Relaxed surfaces of Ti2O3 (Immm)

Miller indices refer to the conventional cell with roughly a = 3.1 Å, b = 3.8 Å, c = 9.6 Å. A slab's termination, or an adsorbate's site, needn't be the most stable one. Unless it was free, the lattice is the bulk crystal's, which may come from another functional.

A (103) slab with H2O added as an adsorbate (H2O97Ti64), relaxed in r2SCAN+U with the first 40 atoms held:
163
Lattice="7.6704 0 0 0 26.5741 0 0 0 21.7259" pbc="T T F"
O 3.814 5.854 6.031
O 0.021 6.004 6.015
O 1.893 12.488 6.037
O 5.775 12.652 6.013
O 7.659 19.133 6.033
O 3.848 19.292 6.003
O 5.731 25.784 6.029
O 1.937 25.939 6.014
Ti 1.909 1.467 6.32
Ti 5.745 1.476 6.301
Ti 3.825 8.116 6.306
Ti 7.662 8.111 6.316
Ti 5.745 14.747 6.319
Ti 1.908 14.763 6.301
O 5.731 16.693 6.349
Ti 3.832 21.407 6.311
Ti 7.666 21.397 6.3
O 3.823 23.344 6.347
O 1.903 3.409 6.351
O 5.824 3.503 6.377
Ti 1.899 5.501 6.417
Ti 5.693 5.507 6.418
O 3.921 10.146 6.382
O 7.648 10.051 6.353
Ti 3.764 12.142 6.42
Ti 7.645 12.143 6.42
O 1.967 16.785 6.381
Ti 1.898 18.805 6.416
Ti 5.758 18.783 6.41
O 0.072 23.433 6.383
Ti 3.815 25.433 6.414
Ti 7.605 25.436 6.418
O 3.883 1.045 6.466
O 7.616 1.038 6.466
O 1.967 7.685 6.468
O 5.697 7.676 6.472
O 0.048 14.33 6.471
O 3.778 14.32 6.468
O 1.867 20.974 6.468
O 5.806 20.965 6.462
O 1.922 1.351 8.343
O 0.001 7.985 8.342
O 5.757 14.638 8.34
O 3.838 21.275 8.333
O 5.749 1.343 8.355
Ti 1.911 3.52 8.383
Ti 5.751 3.526 8.371
O 3.832 7.989 8.364
Ti 3.822 10.176 8.378
Ti 7.663 10.165 8.39
O 1.916 14.627 8.358
Ti 1.917 16.813 8.371
Ti 5.758 16.805 8.382
O 7.665 21.285 8.36
Ti 3.82 23.449 8.384
Ti 7.659 23.46 8.372
O 1.916 5.589 8.48
O 5.761 5.602 8.484
O 3.849 12.245 8.478
O 7.64 12.23 8.478
O 1.958 18.893 8.483
O 5.742 18.878 8.469
O 3.823 25.521 8.473
O 7.657 25.536 8.485
Ti 3.844 1.013 8.641
Ti 7.667 1.017 8.638
Ti 1.92 7.659 8.646
Ti 5.741 7.663 8.642
Ti 0.01 14.297 8.649
Ti 3.833 14.302 8.636
Ti 1.902 20.944 8.642
Ti 5.753 20.943 8.639
O 0.007 3.153 8.704
O 3.833 3.153 8.708
O 1.91 9.796 8.707
O 5.755 9.787 8.718
O 0.003 16.444 8.701
O 3.842 16.436 8.712
O 1.915 23.08 8.704
O 5.744 23.082 8.705
O 1.918 3.487 10.521
O 5.744 3.496 10.522
O 3.834 10.14 10.529
O 7.667 10.131 10.531
O 1.922 16.777 10.532
O 5.751 16.79 10.512
O 3.835 23.433 10.513
O 7.66 23.421 10.532
Ti 1.904 5.622 10.586
Ti 5.75 5.634 10.582
Ti 0.015 12.272 10.596
Ti 3.81 12.281 10.59
Ti 1.913 18.917 10.587
Ti 5.76 18.918 10.583
Ti 0 25.559 10.585
Ti 3.823 25.56 10.584
O 0.013 1.04 10.744
O 1.924 7.682 10.748
O 3.877 14.347 10.749
O 7.652 14.334 10.749
O 1.931 20.975 10.745
O 5.732 20.989 10.746
O 3.853 1.055 10.751
Ti 3.839 3.121 10.843
O 5.753 7.7 10.76
Ti 5.739 9.777 10.848
Ti 3.838 16.414 10.843
Ti 5.742 23.054 10.843
Ti 7.666 3.116 10.854
O 3.831 5.293 10.889
O 7.667 5.304 10.873
Ti 1.911 9.763 10.869
O 1.915 11.942 10.866
O 5.754 11.943 10.89
Ti 0.006 16.408 10.858
O 0 18.599 10.868
O 3.836 18.586 10.884
Ti 1.904 23.047 10.853
O 1.918 25.231 10.867
O 5.751 25.229 10.89
O 3.79 12.274 12.725
O 5.799 18.903 12.744
O 3.788 25.546 12.749
Ti 0.044 1.126 12.811
Ti 3.844 1.134 12.812
O 7.596 3.137 12.847
O 1.86 5.575 12.77
O 5.796 5.614 12.757
Ti 1.881 7.737 12.803
Ti 5.753 7.785 12.816
O 0.055 12.252 12.752
Ti 0.032 14.426 12.815
Ti 3.84 14.436 12.807
O 7.595 16.44 12.85
O 1.859 18.887 12.772
Ti 1.856 21.073 12.809
Ti 5.734 21.071 12.807
O 2.007 23.071 12.846
O 0.057 25.522 12.774
O 3.852 3.227 12.879
Ti 3.839 5.161 12.911
Ti 7.659 5.157 12.925
O 1.997 9.774 12.868
O 5.725 9.878 12.888
Ti 5.754 11.826 12.909
O 3.858 16.529 12.877
Ti 3.837 18.47 12.906
Ti 7.669 18.457 12.926
O 5.73 23.165 12.878
Ti 1.919 25.098 12.923
Ti 5.749 25.1 12.915
Ti 1.915 11.849 13
O 5.737 0.638 13.218
O 1.932 0.79 13.198
O 3.841 7.272 13.233
O 7.657 7.436 13.204
O 5.739 13.929 13.231
O 1.931 14.103 13.191
O 3.856 20.569 13.216
O 7.653 20.732 13.191
H 2.249 10.248 14.602
O 2.121 11.11 15.069
H 2.909 11.291 15.587

A (103) slab with H2O added as an adsorbate (H2O97Ti64), relaxed in r2SCAN+U with the first 40 atoms held:
163
Lattice="7.6704 0 0 0 26.5741 0 0 0 21.7259" pbc="T T F"
O 3.814 5.854 6.031
O 0.021 6.004 6.015
O 1.893 12.488 6.037
O 5.775 12.652 6.013
O 7.659 19.133 6.033
O 3.848 19.292 6.003
O 5.731 25.784 6.029
O 1.937 25.939 6.014
Ti 1.909 1.467 6.32
Ti 5.745 1.476 6.301
Ti 3.825 8.116 6.306
Ti 7.662 8.111 6.316
Ti 5.745 14.747 6.319
Ti 1.908 14.763 6.301
O 5.731 16.693 6.349
Ti 3.832 21.407 6.311
Ti 7.666 21.397 6.3
O 3.823 23.344 6.347
O 1.903 3.409 6.351
O 5.824 3.503 6.377
Ti 1.899 5.501 6.417
Ti 5.693 5.507 6.418
O 3.921 10.146 6.382
O 7.648 10.051 6.353
Ti 3.764 12.142 6.42
Ti 7.645 12.143 6.42
O 1.967 16.785 6.381
Ti 1.898 18.805 6.416
Ti 5.758 18.783 6.41
O 0.072 23.433 6.383
Ti 3.815 25.433 6.414
Ti 7.605 25.436 6.418
O 3.883 1.045 6.466
O 7.616 1.038 6.466
O 1.967 7.685 6.468
O 5.697 7.676 6.472
O 0.048 14.33 6.471
O 3.778 14.32 6.468
O 1.867 20.974 6.468
O 5.806 20.965 6.462
O 1.917 1.348 8.343
O 0.003 7.983 8.344
O 5.756 14.642 8.339
O 3.839 21.277 8.333
O 5.748 1.343 8.354
Ti 1.903 3.519 8.381
Ti 5.742 3.526 8.369
O 3.833 7.99 8.365
Ti 3.83 10.182 8.379
Ti 7.663 10.169 8.393
O 1.916 14.626 8.358
Ti 1.913 16.811 8.37
Ti 5.754 16.806 8.381
O 7.667 21.285 8.36
Ti 3.821 23.448 8.383
Ti 7.661 23.458 8.371
O 1.91 5.587 8.477
O 5.756 5.601 8.484
O 3.86 12.242 8.47
O 7.648 12.226 8.472
O 1.959 18.894 8.481
O 5.744 18.881 8.468
O 0 25.535 8.483
O 3.828 25.521 8.473
Ti 3.837 1.01 8.639
Ti 7.66 1.014 8.637
Ti 5.743 7.665 8.645
Ti 0.003 14.294 8.65
Ti 3.828 14.299 8.637
Ti 1.903 20.943 8.641
Ti 5.754 20.942 8.638
O 3.826 3.151 8.707
O 7.669 3.152 8.704
Ti 1.923 7.656 8.651
O 1.914 9.794 8.736
O 5.761 9.788 8.724
O 0 16.445 8.7
O 3.84 16.439 8.713
O 1.918 23.081 8.704
O 5.746 23.084 8.705
O 1.908 3.482 10.518
O 5.74 3.489 10.524
O 3.833 10.139 10.537
O 1.923 16.787 10.53
O 5.754 16.799 10.514
O 3.838 23.434 10.512
O 7.663 23.421 10.531
Ti 1.889 5.612 10.586
Ti 5.734 5.633 10.576
O 0.007 10.123 10.554
Ti 0.024 12.28 10.616
Ti 3.796 12.295 10.603
Ti 1.915 18.923 10.584
Ti 5.763 18.923 10.581
Ti 0.001 25.554 10.581
Ti 3.825 25.556 10.584
O 0.007 1.039 10.746
O 3.851 1.05 10.749
O 7.645 14.345 10.746
O 3.883 14.364 10.743
O 1.935 20.982 10.744
O 5.736 20.994 10.745
Ti 3.824 3.111 10.84
Ti 7.649 3.109 10.846
O 1.933 7.687 10.754
O 5.746 7.693 10.767
Ti 3.835 16.425 10.84
Ti 5.744 23.053 10.84
O 3.823 5.28 10.889
O 7.655 5.306 10.867
Ti 1.924 9.788 10.855
Ti 5.744 9.78 10.854
O 1.911 11.939 10.857
O 5.755 11.932 10.897
Ti 0.004 16.418 10.855
O 0.004 18.611 10.867
O 3.84 18.598 10.881
Ti 1.906 23.048 10.852
O 1.919 25.235 10.865
O 5.755 25.229 10.89
O 1.852 5.521 12.739
O 0.032 12.28 12.726
O 3.799 12.337 12.679
O 5.806 18.912 12.743
O 3.79 25.539 12.745
Ti 0.011 1.094 12.812
Ti 3.817 1.117 12.811
O 5.786 5.592 12.767
Ti 1.848 7.609 12.801
Ti 5.732 7.767 12.825
Ti 3.825 14.476 12.801
Ti 7.612 14.452 12.815
O 1.867 18.901 12.768
Ti 1.863 21.074 12.809
Ti 5.739 21.073 12.807
O 2.016 23.075 12.846
O 0.055 25.506 12.772
O 7.665 3.119 12.857
O 3.864 3.198 12.877
Ti 3.829 5.129 12.915
Ti 7.61 5.089 12.92
O 2.018 9.682 12.936
O 5.699 9.861 12.886
Ti 5.725 11.81 12.923
O 7.64 16.463 12.851
O 3.874 16.554 12.878
Ti 0.005 18.47 12.927
Ti 3.841 18.484 12.905
O 5.732 23.159 12.879
Ti 1.917 25.088 12.923
Ti 5.747 25.085 12.916
O 5.75 0.629 13.221
O 1.93 0.779 13.195
O 3.816 7.221 13.231
O 7.636 7.398 13.2
Ti 1.903 12.056 13.159
O 5.742 13.972 13.235
O 1.928 14.156 13.191
O 3.862 20.581 13.216
O 7.659 20.745 13.19
H 2.382 9.932 13.81
O 2.213 11.393 14.943
H 2.602 11.866 15.68

A (103) slab with H2O added as an adsorbate (H2O97Ti64), relaxed in r2SCAN+U with the first 40 atoms held:
163
Lattice="7.6704 0 0 0 26.5741 0 0 0 21.7259" pbc="T T F"
O 3.814 5.854 6.031
O 0.021 6.004 6.015
O 1.893 12.488 6.037
O 5.775 12.652 6.013
O 7.659 19.133 6.033
O 3.848 19.292 6.003
O 5.731 25.784 6.029
O 1.937 25.939 6.014
Ti 1.909 1.467 6.32
Ti 5.745 1.476 6.301
Ti 3.825 8.116 6.306
Ti 7.662 8.111 6.316
Ti 5.745 14.747 6.319
Ti 1.908 14.763 6.301
O 5.731 16.693 6.349
Ti 3.832 21.407 6.311
Ti 7.666 21.397 6.3
O 3.823 23.344 6.347
O 1.903 3.409 6.351
O 5.824 3.503 6.377
Ti 1.899 5.501 6.417
Ti 5.693 5.507 6.418
O 3.921 10.146 6.382
O 7.648 10.051 6.353
Ti 3.764 12.142 6.42
Ti 7.645 12.143 6.42
O 1.967 16.785 6.381
Ti 1.898 18.805 6.416
Ti 5.758 18.783 6.41
O 0.072 23.433 6.383
Ti 3.815 25.433 6.414
Ti 7.605 25.436 6.418
O 3.883 1.045 6.466
O 7.616 1.038 6.466
O 1.967 7.685 6.468
O 5.697 7.676 6.472
O 0.048 14.33 6.471
O 3.778 14.32 6.468
O 1.867 20.974 6.468
O 5.806 20.965 6.462
O 1.917 1.348 8.343
O 0.002 7.984 8.344
O 5.756 14.644 8.338
O 3.84 21.277 8.332
O 5.748 1.343 8.354
Ti 1.904 3.52 8.381
Ti 5.743 3.527 8.369
O 3.832 7.99 8.365
Ti 3.829 10.182 8.38
Ti 7.663 10.17 8.394
O 1.917 14.629 8.357
Ti 1.912 16.811 8.37
Ti 5.75 16.806 8.38
O 7.666 21.287 8.36
Ti 3.821 23.448 8.383
Ti 7.661 23.458 8.37
O 1.909 5.587 8.476
O 5.757 5.601 8.484
O 3.861 12.242 8.47
O 7.654 12.228 8.47
O 1.96 18.896 8.48
O 5.745 18.882 8.468
O 0.002 25.535 8.483
O 3.828 25.521 8.473
Ti 3.837 1.011 8.638
Ti 7.66 1.015 8.637
Ti 5.742 7.665 8.645
Ti 3.826 14.299 8.636
Ti 1.903 20.942 8.641
Ti 5.754 20.943 8.637
O 3.827 3.151 8.706
O 7.669 3.152 8.705
Ti 1.922 7.657 8.652
O 1.914 9.796 8.736
O 5.76 9.788 8.723
Ti 0.001 14.294 8.652
O 3.838 16.441 8.713
O 7.668 16.447 8.7
O 1.917 23.081 8.704
O 5.746 23.085 8.705
O 1.909 3.482 10.517
O 5.74 3.487 10.524
O 3.83 10.137 10.54
O 1.92 16.788 10.529
O 5.753 16.798 10.514
O 3.839 23.433 10.513
O 7.663 23.421 10.53
Ti 1.891 5.614 10.588
Ti 5.735 5.634 10.577
O 0.006 10.125 10.551
Ti 0.023 12.283 10.612
Ti 3.795 12.295 10.605
Ti 1.914 18.922 10.584
Ti 5.759 18.923 10.578
Ti 0.003 25.554 10.58
Ti 3.826 25.555 10.582
O 0.008 1.039 10.746
O 3.85 1.049 10.749
O 7.648 14.348 10.743
O 3.882 14.364 10.738
O 1.934 20.981 10.743
O 5.738 20.993 10.745
Ti 3.825 3.112 10.839
Ti 7.65 3.11 10.845
O 1.93 7.689 10.754
O 5.746 7.693 10.767
Ti 3.829 16.424 10.841
Ti 7.668 16.418 10.849
Ti 5.744 23.053 10.84
O 3.824 5.279 10.889
O 7.657 5.303 10.868
Ti 1.922 9.79 10.86
Ti 5.744 9.781 10.854
O 1.91 11.941 10.853
O 5.753 11.933 10.894
O 0.001 18.607 10.865
O 3.839 18.598 10.878
Ti 1.906 23.047 10.852
O 1.92 25.233 10.865
O 5.755 25.229 10.89
O 1.856 5.522 12.734
O 0.026 12.301 12.718
O 3.799 12.333 12.682
O 5.807 18.911 12.749
O 3.792 25.539 12.746
Ti 0.009 1.097 12.811
Ti 3.816 1.12 12.81
O 5.785 5.594 12.766
Ti 1.852 7.609 12.801
Ti 5.735 7.768 12.826
Ti 3.815 14.477 12.798
Ti 7.59 14.472 12.814
O 1.867 18.903 12.762
Ti 1.86 21.076 12.806
Ti 5.736 21.077 12.806
O 2.015 23.073 12.845
O 0.057 25.508 12.771
O 0.002 3.121 12.858
O 3.864 3.197 12.875
Ti 3.828 5.129 12.916
Ti 7.609 5.09 12.92
O 1.995 9.679 12.94
O 5.712 9.862 12.884
Ti 5.725 11.813 12.921
O 0.006 16.459 12.852
O 3.873 16.557 12.877
Ti 3.838 18.485 12.902
Ti 7.667 18.478 12.923
O 5.734 23.16 12.878
Ti 1.919 25.092 12.922
Ti 5.749 25.087 12.915
O 5.753 0.63 13.219
O 1.931 0.777 13.195
O 3.818 7.224 13.232
O 7.637 7.387 13.2
Ti 1.898 12.07 13.152
O 5.735 13.97 13.24
O 1.938 14.157 13.178
O 3.862 20.584 13.212
O 7.656 20.738 13.192
H 2.299 9.938 13.834
O 2.173 11.388 14.936
H 2.53 11.846 15.699

A (103) slab with H2O added as an adsorbate (H2O97Ti64), relaxed in r2SCAN+U with the first 40 atoms held:
163
Lattice="7.6704 0 0 0 26.5741 0 0 0 21.7259" pbc="T T F"
O 3.814 5.854 6.031
O 0.021 6.004 6.015
O 1.893 12.488 6.037
O 5.775 12.652 6.013
O 7.659 19.133 6.033
O 3.848 19.292 6.003
O 5.731 25.784 6.029
O 1.937 25.939 6.014
Ti 1.909 1.467 6.32
Ti 5.745 1.476 6.301
Ti 3.825 8.116 6.306
Ti 7.662 8.111 6.316
Ti 5.745 14.747 6.319
Ti 1.908 14.763 6.301
O 5.731 16.693 6.349
Ti 3.832 21.407 6.311
Ti 7.666 21.397 6.3
O 3.823 23.344 6.347
O 1.903 3.409 6.351
O 5.824 3.503 6.377
Ti 1.899 5.501 6.417
Ti 5.693 5.507 6.418
O 3.921 10.146 6.382
O 7.648 10.051 6.353
Ti 3.764 12.142 6.42
Ti 7.645 12.143 6.42
O 1.967 16.785 6.381
Ti 1.898 18.805 6.416
Ti 5.758 18.783 6.41
O 0.072 23.433 6.383
Ti 3.815 25.433 6.414
Ti 7.605 25.436 6.418
O 3.883 1.045 6.466
O 7.616 1.038 6.466
O 1.967 7.685 6.468
O 5.697 7.676 6.472
O 0.048 14.33 6.471
O 3.778 14.32 6.468
O 1.867 20.974 6.468
O 5.806 20.965 6.462
O 1.922 1.352 8.343
O 0.001 7.988 8.341
O 5.755 14.636 8.342
O 3.839 21.276 8.332
O 5.749 1.344 8.355
Ti 1.912 3.521 8.384
Ti 5.752 3.526 8.371
O 3.832 7.991 8.363
Ti 3.821 10.172 8.376
Ti 7.662 10.163 8.386
O 1.916 14.624 8.359
Ti 1.913 16.817 8.374
Ti 5.754 16.808 8.384
O 7.665 21.284 8.36
Ti 3.82 23.449 8.384
Ti 7.66 23.46 8.372
O 1.921 5.591 8.48
O 5.764 5.603 8.483
O 3.849 12.246 8.484
O 7.653 12.231 8.482
O 1.963 18.891 8.478
O 5.738 18.876 8.465
O 3.823 25.521 8.473
O 7.657 25.537 8.485
Ti 3.844 1.014 8.641
Ti 7.667 1.018 8.638
Ti 1.919 7.655 8.648
Ti 5.74 7.66 8.639
Ti 0.005 14.303 8.645
Ti 3.828 14.307 8.639
Ti 1.902 20.94 8.642
Ti 5.753 20.943 8.639
O 0.008 3.154 8.703
O 3.833 3.153 8.707
O 1.909 9.795 8.7
O 5.754 9.789 8.715
O 3.84 16.435 8.716
O 7.669 16.444 8.705
O 1.915 23.08 8.705
O 5.744 23.082 8.706
O 1.919 3.49 10.521
O 5.744 3.496 10.521
O 3.835 10.144 10.524
O 7.664 10.133 10.525
O 1.918 16.771 10.535
O 5.753 16.782 10.52
O 3.836 23.436 10.514
O 7.66 23.423 10.532
Ti 1.906 5.624 10.59
Ti 5.752 5.631 10.583
Ti 0.003 12.266 10.587
Ti 3.822 12.282 10.581
Ti 1.897 18.917 10.596
Ti 5.77 18.92 10.583
Ti 0 25.561 10.584
Ti 3.823 25.563 10.584
O 0.014 1.042 10.744
O 1.923 7.682 10.749
O 7.658 14.327 10.748
O 1.941 20.978 10.742
O 5.727 20.992 10.746
O 3.852 1.057 10.751
Ti 3.839 3.123 10.845
O 5.754 7.7 10.754
Ti 5.739 9.767 10.843
O 3.871 14.342 10.758
Ti 3.831 16.419 10.847
Ti 5.741 23.057 10.842
Ti 7.667 3.118 10.854
O 3.832 5.295 10.886
O 7.668 5.305 10.873
Ti 1.911 9.757 10.859
O 1.916 11.939 10.869
O 5.755 11.944 10.896
Ti 0.001 16.409 10.866
O 3.837 18.582 10.883
O 7.668 18.595 10.864
Ti 1.904 23.049 10.853
O 1.918 25.233 10.866
O 5.751 25.232 10.89
O 1.865 18.898 12.738
O 5.801 18.914 12.73
O 3.787 25.551 12.749
Ti 0.044 1.132 12.811
Ti 3.843 1.141 12.811
O 7.594 3.142 12.846
O 1.858 5.589 12.772
O 5.796 5.612 12.754
Ti 1.867 7.774 12.816
Ti 5.742 7.778 12.812
O 1.99 9.784 12.848
O 0.053 12.222 12.771
O 3.786 12.263 12.755
Ti 3.814 14.433 12.815
Ti 7.669 14.381 12.803
Ti 1.853 21.077 12.802
Ti 5.729 21.084 12.806
O 2.009 23.075 12.846
O 0.058 25.526 12.774
O 3.849 3.235 12.878
Ti 3.835 5.174 12.908
Ti 7.664 5.165 12.927
O 5.729 9.869 12.882
Ti 1.922 11.813 12.929
Ti 5.742 11.8 12.917
O 7.661 16.418 12.872
O 3.857 16.527 12.884
Ti 3.839 18.48 12.9
O 5.728 23.172 12.879
Ti 1.92 25.101 12.922
Ti 5.749 25.108 12.914
Ti 7.653 18.494 12.999
O 5.737 0.643 13.217
O 1.931 0.796 13.197
O 3.848 7.277 13.218
O 7.654 7.438 13.2
O 5.748 13.92 13.232
O 1.927 14.081 13.208
O 3.857 20.571 13.221
O 7.65 20.744 13.19
H 0.239 16.887 14.604
O 0.157 17.757 15.067
H 0.971 17.912 15.553

A (103) slab with NH3 added as an adsorbate (H3NO96Ti64), relaxed in r2SCAN+U with the first 40 atoms held:
164
Lattice="7.6704 0 0 0 26.5741 0 0 0 21.7259" pbc="T T F"
O 3.814 5.854 6.031
O 0.021 6.004 6.015
O 1.893 12.488 6.037
O 5.775 12.652 6.013
O 7.659 19.133 6.033
O 3.848 19.292 6.003
O 5.731 25.784 6.029
O 1.937 25.939 6.014
Ti 1.909 1.467 6.32
Ti 5.745 1.476 6.301
Ti 3.825 8.116 6.306
Ti 7.662 8.111 6.316
Ti 5.745 14.747 6.319
Ti 1.908 14.763 6.301
O 5.731 16.693 6.349
Ti 3.832 21.407 6.311
Ti 7.666 21.397 6.3
O 3.823 23.344 6.347
O 1.903 3.409 6.351
O 5.824 3.503 6.377
Ti 1.899 5.501 6.417
Ti 5.693 5.507 6.418
O 3.921 10.146 6.382
O 7.648 10.051 6.353
Ti 3.764 12.142 6.42
Ti 7.645 12.143 6.42
O 1.967 16.785 6.381
Ti 1.898 18.805 6.416
Ti 5.758 18.783 6.41
O 0.072 23.433 6.383
Ti 3.815 25.433 6.414
Ti 7.605 25.436 6.418
O 3.883 1.045 6.466
O 7.616 1.038 6.466
O 1.967 7.685 6.468
O 5.697 7.676 6.472
O 0.048 14.33 6.471
O 3.778 14.32 6.468
O 1.867 20.974 6.468
O 5.806 20.965 6.462
O 1.922 1.351 8.343
O 0.001 7.989 8.341
O 5.758 14.637 8.341
O 3.839 21.274 8.333
O 5.749 1.345 8.354
Ti 1.912 3.52 8.384
Ti 5.752 3.525 8.372
O 3.832 7.992 8.364
Ti 3.822 10.173 8.376
Ti 7.662 10.164 8.387
O 1.917 14.627 8.359
Ti 1.917 16.815 8.371
Ti 5.758 16.807 8.382
O 7.665 21.282 8.36
Ti 3.82 23.451 8.386
Ti 7.659 23.463 8.373
O 1.919 5.591 8.479
O 5.763 5.604 8.482
O 3.846 12.247 8.483
O 7.643 12.233 8.482
O 1.962 18.892 8.483
O 5.743 18.877 8.469
O 3.827 25.52 8.471
O 7.653 25.536 8.483
Ti 3.844 1.011 8.643
Ti 7.667 1.015 8.64
Ti 1.919 7.656 8.648
Ti 5.74 7.661 8.64
Ti 0.01 14.3 8.649
Ti 3.833 14.306 8.636
Ti 1.902 20.946 8.643
Ti 5.753 20.946 8.639
O 0.008 3.154 8.705
O 3.833 3.153 8.709
O 1.909 9.797 8.7
O 5.754 9.79 8.715
O 0.003 16.443 8.7
O 3.842 16.436 8.713
O 1.915 23.079 8.702
O 5.744 23.08 8.708
O 1.919 3.491 10.522
O 5.744 3.499 10.522
O 3.835 10.146 10.525
O 7.664 10.137 10.526
O 1.922 16.774 10.532
O 5.752 16.788 10.512
O 3.838 23.43 10.515
O 7.661 23.416 10.533
Ti 1.905 5.627 10.59
Ti 5.752 5.635 10.582
Ti 0.003 12.272 10.592
Ti 3.823 12.283 10.582
Ti 1.913 18.916 10.585
Ti 5.76 18.92 10.581
Ti 0.019 25.558 10.592
Ti 3.807 25.56 10.592
O 0.007 1.046 10.747
O 1.922 7.685 10.749
O 1.933 20.969 10.743
O 5.734 20.99 10.748
O 3.854 1.06 10.754
Ti 3.839 3.125 10.845
O 5.755 7.704 10.754
Ti 5.74 9.773 10.845
O 3.874 14.344 10.752
O 7.663 14.33 10.751
Ti 3.839 16.414 10.844
Ti 5.741 23.062 10.846
Ti 7.666 3.12 10.855
O 3.831 5.298 10.884
O 7.668 5.308 10.872
Ti 1.911 9.761 10.86
O 1.917 11.942 10.868
O 5.755 11.948 10.894
Ti 0.007 16.407 10.858
O 0 18.594 10.868
O 3.838 18.584 10.885
Ti 1.902 23.049 10.855
O 1.918 25.221 10.861
O 5.753 25.233 10.886
O 5.8 18.901 12.744
O 3.786 25.561 12.741
Ti 0.044 1.138 12.808
Ti 3.84 1.147 12.811
O 1.859 5.594 12.773
O 5.796 5.62 12.755
Ti 1.872 7.779 12.816
Ti 5.747 7.788 12.813
O 1.985 9.791 12.848
O 0.058 12.242 12.774
O 3.787 12.264 12.753
Ti 0.031 14.419 12.816
Ti 3.836 14.435 12.813
O 7.599 16.434 12.849
O 1.858 18.889 12.772
Ti 1.843 21.077 12.802
Ti 5.728 21.073 12.806
O 2.026 23.056 12.843
O 0.059 25.533 12.76
O 7.595 3.148 12.85
O 3.853 3.243 12.881
Ti 3.836 5.179 12.906
Ti 7.664 5.172 12.925
O 5.733 9.882 12.882
Ti 1.922 11.82 12.928
Ti 5.748 11.817 12.916
O 3.857 16.529 12.877
Ti 3.837 18.473 12.905
Ti 7.667 18.454 12.925
O 5.735 23.174 12.889
Ti 5.75 25.117 12.902
Ti 1.922 25.107 13.006
O 5.737 0.645 13.236
O 1.934 0.821 13.219
O 3.849 7.284 13.22
O 7.653 7.445 13.202
O 5.737 13.928 13.228
O 1.936 14.092 13.197
O 3.863 20.565 13.228
O 7.649 20.73 13.211
N 1.872 24.864 15.244
H 1.067 24.297 15.487
H 2.693 24.341 15.527
H 1.839 25.721 15.785
